Relaxed structures: I4/mmm In(110) on Pn-3m Ag2O(100)

2 cells of In(110) on 1 of Ag2O(100), with [001] along [010]; the film is strained by +1.1% and +0.2% in the plane and −1.0% along its normal. The learned potential PET-MAD placed the film on the substrate, for up to three pairs of terminations. DFT then relaxed up to 6 Å on each side of the interface, with the rest of the substrate held and the rest of the film rigid, and the same atoms of each slab alone.

The strained slab of I4/mmm In(110) alone (In10), relaxed in r2SCAN+rVV10:
10
Lattice="4.7286 0 0 0 4.7286 0 0 0 22.4" pbc="T T F"
In 0.245 1.704 6.567
In 2.609 4.068 6.567
In 2.609 1.703 8.926
In 0.245 4.067 8.926
In 0.245 1.702 11.203
In 2.61 4.067 11.203
In 2.611 1.697 13.514
In 0.246 4.061 13.514
In 0.247 1.701 15.826
In 2.611 4.065 15.826
